Relaxed structures: I-42d AgInS2(101) on Fm-3m PbS(110)

2 cells of AgInS2(101) on 3 of PbS(110), with [010] along [001]; the film is strained by +1.1% and −0.5% in the plane and −0.4% along its normal. The learned potential PET-MAD placed the film on the substrate, for up to three pairs of terminations. DFT then relaxed up to 6 Å on each side of the interface, with the rest of the substrate held and the rest of the film rigid, and the same atoms of each slab alone.

The interface (20 Ag, 20 In, 33 Pb and 73 S atoms), relaxed in r2SCAN+rVV10:
146
Lattice="0 5.9444 0 -12.6099 0 0 0 0 61.44" pbc="T T F"
Pb -12.608 0.223 6.791
Pb -8.405 0.223 6.791
Pb -4.202 0.223 6.791
S -8.409 2.885 6.866
S -4.206 2.885 6.866
S -0.003 2.885 6.866
S -10.508 0.034 8.641
S -6.305 0.034 8.641
S -2.101 0.034 8.641
Pb -10.51 3.016 8.709
Pb -6.307 3.016 8.709
Pb -2.104 3.016 8.709
Pb -8.408 0.081 11.011
Pb -4.205 0.081 11.011
Pb -0.002 0.081 11.011
S -12.608 2.871 11.039
S -8.404 2.871 11.039
S -4.201 2.871 11.039
S -10.508 0 13.034
S -6.305 0 13.034
S -2.102 0 13.034
Pb -10.508 2.972 13.034
Pb -6.305 2.972 13.034
Pb -2.102 2.972 13.034
Pb -8.407 0 15.136
Pb -4.203 0 15.136
Pb 0 0 15.136
S -8.407 2.972 15.136
S -4.203 2.972 15.136
S 0 2.972 15.136
S -10.508 0 17.238
S -6.305 0 17.238
S -2.102 0 17.238
Pb -10.508 2.972 17.238
Pb -6.305 2.972 17.238
Pb -2.102 2.972 17.238
Pb -8.407 0 19.339
Pb -4.203 0 19.339
Pb 0 0 19.339
S -8.407 2.972 19.339
S -4.203 2.972 19.339
S 0 2.972 19.339
S -10.508 0 21.441
S -6.305 0 21.441
S -2.102 0 21.441
Pb -10.508 2.972 21.441
Pb -6.305 2.972 21.441
Pb -2.102 2.972 21.441
S -12.607 2.966 23.545
Pb -8.448 5.942 23.525
Pb -4.12 0.017 23.561
S -8.233 2.962 23.593
S -4.298 2.972 23.597
Pb -0.049 5.939 23.62
S -10.546 5.874 25.415
Pb -6.258 2.95 25.484
Pb -10.675 2.875 25.61
S -2.081 0.108 25.733
S -6.316 5.85 25.86
Pb -2.17 3.296 26.188
S -12.53 3.069 27.542
Pb -8.481 4.964 27.582
Pb -4.198 0.566 27.693
Pb -12.279 0.287 27.902
S -9.535 1.295 28.358
S -3.75 4.033 28.502
S -1.503 0.972 29.908
S -7.326 3.847 29.889
In -9.259 2.426 30.546
In -3.074 5.133 30.644
S -4.969 0.819 30.829
S -11.275 3.837 30.829
In -0.495 2.403 31.668
In -6.853 5.453 31.701
S -8.757 0.909 32.409
S -2.369 3.794 32.529
Ag -4.431 2.27 32.792
Ag -10.699 5.19 32.841
S -12.454 0.983 33.59
S -6.182 3.987 33.584
Ag -8.066 2.478 34.322
Ag -1.779 5.513 34.366
S -3.811 0.961 34.932
S -10.081 3.902 34.953
In -11.95 2.401 35.556
In -5.645 5.373 35.556
S -7.563 0.845 36.208
S -1.258 3.817 36.208
In -3.184 2.403 36.846
In -9.489 5.376 36.846
S -11.369 0.92 37.449
S -5.064 3.892 37.449
Ag -7.021 2.412 38.138
Ag -0.716 5.384 38.138
S -2.632 0.989 38.795
S -8.937 3.961 38.795
Ag -10.839 2.398 39.455
Ag -4.534 5.37 39.455
S -6.482 0.924 40.136
S -0.177 3.897 40.136
In -2.052 2.401 40.74
In -8.357 5.373 40.74
S -10.275 0.845 41.392
S -3.97 3.817 41.392
In -5.896 2.403 42.029
In -12.201 5.376 42.029
S -1.471 0.92 42.632
S -7.776 3.892 42.632
Ag -9.733 2.412 43.322
Ag -3.428 5.384 43.322
S -5.344 0.989 43.979
S -11.649 3.961 43.979
Ag -0.94 2.398 44.639
Ag -7.245 5.37 44.639
S -9.194 0.924 45.319
S -2.889 3.897 45.319
In -4.764 2.401 45.924
In -11.069 5.373 45.924
S -0.377 0.845 46.575
S -6.682 3.817 46.575
In -8.607 2.403 47.213
In -2.303 5.376 47.213
S -4.183 0.92 47.816
S -10.488 3.892 47.816
Ag -12.444 2.412 48.506
Ag -6.139 5.384 48.506
S -8.056 0.989 49.163
S -1.751 3.961 49.163
Ag -3.652 2.398 49.822
Ag -9.957 5.37 49.822
S -11.888 0.943 50.512
S -5.583 3.916 50.512
In -7.446 2.41 51.082
In -1.141 5.382 51.082
S -3.109 0.8 51.736
S -9.414 3.772 51.736
In -11.298 2.322 52.515
In -4.993 5.294 52.515
S -7.018 0.789 52.934
S -0.713 3.762 52.934
Ag -3.06 2.705 53.291
Ag -9.365 5.677 53.291
Ag -5.846 2.523 54.035
Ag -12.151 5.495 54.035
S -10.705 1.307 54.644
S -4.4 4.279 54.644

The strained slab of I-42d AgInS2(101) alone (20 Ag, 20 In and 40 S atoms), relaxed in r2SCAN+rVV10:
80
Lattice="0 5.9444 0 -12.6099 0 0 0 0 38.4" pbc="T T F"
S -1.014 0.772 6.816
S -7.319 3.744 6.816
S -4.936 0.899 7.733
S -11.24 3.871 7.733
In -9.116 2.757 8.015
In -2.811 5.729 8.016
In -0.424 2.398 8.522
In -6.729 5.371 8.522
S -8.733 0.739 9.312
S -2.428 3.711 9.312
Ag -4.494 2.202 9.842
Ag -10.799 5.175 9.842
S -12.498 1.011 10.542
S -6.193 3.984 10.541
Ag -8.087 2.4 11.138
Ag -1.782 5.373 11.138
S -3.747 0.898 11.903
S -10.052 3.87 11.903
In -11.952 2.407 12.496
In -5.647 5.379 12.496
S -7.565 0.85 13.148
S -1.26 3.822 13.148
In -3.186 2.409 13.785
In -9.491 5.381 13.785
S -11.371 0.925 14.388
S -5.066 3.897 14.388
Ag -7.023 2.418 15.078
Ag -0.718 5.39 15.078
S -2.634 0.994 15.735
S -8.939 3.967 15.735
Ag -10.84 2.403 16.395
Ag -4.535 5.375 16.395
S -6.484 0.93 17.076
S -0.179 3.902 17.076
In -2.054 2.407 17.68
In -8.359 5.379 17.68
S -10.277 0.85 18.332
S -3.972 3.822 18.332
In -5.898 2.409 18.969
In -12.203 5.381 18.969
S -1.473 0.925 19.572
S -7.778 3.897 19.572
Ag -9.735 2.418 20.262
Ag -3.43 5.39 20.262
S -5.346 0.994 20.919
S -11.651 3.967 20.919
Ag -0.942 2.403 21.579
Ag -7.247 5.375 21.579
S -9.195 0.93 22.259
S -2.89 3.902 22.259
In -4.766 2.407 22.863
In -11.07 5.379 22.863
S -0.379 0.85 23.515
S -6.684 3.822 23.515
In -8.609 2.409 24.152
In -2.304 5.381 24.152
S -4.185 0.925 24.756
S -10.49 3.897 24.756
Ag -12.446 2.418 25.445
Ag -6.141 5.39 25.445
S -8.057 0.994 26.102
S -1.752 3.967 26.102
Ag -3.654 2.403 26.762
Ag -9.959 5.375 26.762
S -11.89 0.949 27.451
S -5.585 3.921 27.451
In -7.448 2.416 28.022
In -1.143 5.388 28.022
S -3.111 0.805 28.676
S -9.416 3.777 28.676
In -11.299 2.328 29.455
In -4.995 5.3 29.455
S -7.02 0.795 29.874
S -0.715 3.767 29.874
Ag -3.062 2.711 30.231
Ag -9.367 5.683 30.231
Ag -5.848 2.529 30.975
Ag -12.153 5.501 30.975
S -10.707 1.312 31.584
S -4.402 4.285 31.584

The interface (20 Ag, 20 In, 33 Pb and 73 S atoms), relaxed in r2SCAN+rVV10:
146
Lattice="0 5.9444 0 -12.6099 0 0 0 0 61.44" pbc="T T F"
Pb -12.608 0.223 6.926
Pb -8.405 0.223 6.926
Pb -4.202 0.223 6.926
S -8.409 2.885 7.001
S -4.206 2.885 7.001
S -0.003 2.885 7.001
S -10.508 0.034 8.775
S -6.305 0.034 8.775
S -2.101 0.034 8.775
Pb -10.51 3.016 8.843
Pb -6.307 3.016 8.843
Pb -2.104 3.016 8.843
Pb -8.408 0.081 11.146
Pb -4.205 0.081 11.146
Pb -0.002 0.081 11.146
S -12.608 2.871 11.174
S -8.404 2.871 11.174
S -4.201 2.871 11.174
S -10.508 0 13.169
S -6.305 0 13.169
S -2.102 0 13.169
Pb -10.508 2.972 13.169
Pb -6.305 2.972 13.169
Pb -2.102 2.972 13.169
Pb -8.407 0 15.27
Pb -4.203 0 15.27
Pb 0 0 15.27
S -8.407 2.972 15.27
S -4.203 2.972 15.27
S 0 2.972 15.27
S -10.508 0 17.372
S -6.305 0 17.372
S -2.102 0 17.372
Pb -10.508 2.972 17.372
Pb -6.305 2.972 17.372
Pb -2.102 2.972 17.372
Pb -8.407 0 19.474
Pb -4.203 0 19.474
Pb 0 0 19.474
S -8.407 2.972 19.474
S -4.203 2.972 19.474
S 0 2.972 19.474
S -10.508 0 21.575
S -6.305 0 21.575
S -2.102 0 21.575
Pb -10.508 2.972 21.575
Pb -6.305 2.972 21.575
Pb -2.102 2.972 21.575
S -12.516 2.943 23.637
S -4.233 2.977 23.62
S -8.417 3.072 23.604
Pb -8.425 5.885 23.588
Pb -4.171 5.913 23.657
Pb -0.016 5.942 23.688
Pb -2.09 2.966 25.728
S -2.127 5.938 25.689
Pb -10.581 3.005 25.815
Pb -6.325 2.817 25.861
S -10.526 0.019 25.998
S -6.361 5.742 26.117
S -4.135 2.852 27.577
S -0.067 3.122 27.731
Pb -0.068 0.21 27.81
Pb -4.251 5.602 27.905
S -8.275 2.616 28.018
Pb -8.434 5.813 28.056
Ag -10.555 2.892 29.067
S -6.056 4.688 29.986
Ag -4.582 2.676 30.064
S -11.362 0.756 30.397
Ag -7.527 2.506 30.471
Ag -1.019 0.222 31.165
S -3.315 1.124 31.461
S -9.52 3.957 31.49
In -11.395 2.512 32.137
In -5.297 5.632 32.083
S -0.806 3.954 32.475
S -7.2 1.185 32.597
In -2.74 2.693 33.325
In -9.101 5.618 33.251
S -4.633 4.148 33.936
S -10.957 1.073 34.101
Ag -0.372 5.475 34.44
Ag -6.619 2.62 34.572
S -2.115 1.281 35.242
S -8.42 4.253 35.242
Ag -10.321 2.69 35.901
Ag -4.016 5.662 35.901
S -5.965 1.217 36.582
S -12.269 4.189 36.582
In -1.534 2.693 37.186
In -7.84 5.666 37.186
S -9.758 1.137 37.838
S -3.453 4.109 37.838
In -5.378 2.696 38.475
In -11.683 5.668 38.475
S -0.954 1.212 39.078
S -7.259 4.184 39.078
Ag -9.215 2.704 39.768
Ag -2.91 5.677 39.768
S -4.827 1.281 40.425
S -11.132 4.253 40.425
Ag -0.423 2.69 41.085
Ag -6.728 5.662 41.085
S -8.676 1.217 41.765
S -2.371 4.189 41.765
In -4.246 2.693 42.37
In -10.551 5.666 42.37
S -12.469 1.137 43.022
S -6.164 4.109 43.022
In -8.09 2.696 43.659
In -1.785 5.668 43.659
S -3.666 1.212 44.262
S -9.97 4.184 44.262
Ag -11.927 2.704 44.952
Ag -5.622 5.677 44.952
S -7.538 1.281 45.609
S -1.233 4.253 45.609
Ag -3.135 2.69 46.269
Ag -9.44 5.662 46.269
S -11.388 1.217 46.949
S -5.083 4.189 46.949
In -6.958 2.693 47.553
In -0.653 5.666 47.553
S -2.571 1.137 48.205
S -8.876 4.109 48.205
In -10.802 2.696 48.842
In -4.497 5.668 48.842
S -6.377 1.212 49.445
S -0.072 4.184 49.445
Ag -2.041 2.704 50.194
Ag -8.346 5.676 50.194
S -10.236 1.315 50.803
S -3.931 4.287 50.803
Ag -5.649 2.522 51.507
Ag -11.954 5.494 51.507
S -1.399 1.055 52.035
S -7.704 4.027 52.035
In -9.711 2.713 52.817
In -3.406 5.685 52.817
In -7.326 0.1 53.328
In -1.021 3.072 53.328
S -5.197 1.21 53.608
S -11.502 4.182 53.608
S -9.122 1.089 54.526
S -2.817 4.061 54.526

The strained slab of I-42d AgInS2(101) alone (20 Ag, 20 In and 40 S atoms), relaxed in r2SCAN+rVV10:
80
Lattice="0 5.9444 0 -12.6099 0 0 0 0 38.4" pbc="T T F"
S -12.063 1.562 6.815
S -5.758 4.534 6.816
Ag -4.317 2.774 7.422
Ag -10.622 5.747 7.423
Ag -7.088 2.959 8.182
Ag -0.783 5.931 8.182
S -3.135 1.044 8.52
S -9.44 4.016 8.52
In -11.464 2.576 8.943
In -5.159 5.548 8.943
S -7.039 1.051 9.734
S -0.734 4.024 9.734
In -2.71 2.666 10.37
In -9.015 5.638 10.37
S -10.871 1.205 10.949
S -4.566 4.177 10.949
Ag -6.516 2.673 11.627
Ag -0.212 5.645 11.627
S -2.108 1.256 12.301
S -8.413 4.229 12.301
Ag -10.314 2.665 12.96
Ag -4.01 5.637 12.96
S -5.958 1.192 13.641
S -12.263 4.164 13.641
In -1.528 2.669 14.245
In -7.833 5.641 14.245
S -9.751 1.112 14.897
S -3.446 4.084 14.897
In -5.372 2.671 15.534
In -11.677 5.643 15.534
S -0.947 1.187 16.137
S -7.252 4.159 16.137
Ag -9.209 2.68 16.827
Ag -2.904 5.652 16.827
S -4.82 1.256 17.484
S -11.125 4.229 17.484
Ag -0.416 2.665 18.144
Ag -6.721 5.637 18.144
S -8.669 1.192 18.824
S -2.365 4.164 18.824
In -4.239 2.669 19.429
In -10.544 5.641 19.429
S -12.463 1.112 20.081
S -6.158 4.084 20.081
In -8.083 2.671 20.718
In -1.778 5.643 20.718
S -3.659 1.187 21.321
S -9.964 4.159 21.321
Ag -11.92 2.68 22.011
Ag -5.615 5.652 22.011
S -7.532 1.256 22.668
S -1.227 4.229 22.668
Ag -3.128 2.665 23.328
Ag -9.433 5.637 23.328
S -11.381 1.192 24.008
S -5.076 4.164 24.008
In -6.951 2.669 24.612
In -0.646 5.641 24.612
S -2.564 1.112 25.264
S -8.87 4.084 25.264
In -10.795 2.671 25.901
In -4.49 5.643 25.901
S -6.371 1.187 26.504
S -0.066 4.159 26.504
Ag -2.034 2.679 27.253
Ag -8.339 5.652 27.253
S -10.23 1.29 27.862
S -3.925 4.262 27.862
Ag -5.642 2.497 28.566
Ag -11.947 5.469 28.566
S -1.392 1.03 29.094
S -7.697 4.002 29.094
In -9.704 2.688 29.876
In -3.399 5.66 29.876
In -7.319 0.075 30.387
In -1.014 3.047 30.387
S -5.191 1.185 30.667
S -11.495 4.157 30.667
S -9.115 1.064 31.585
S -2.81 4.036 31.585
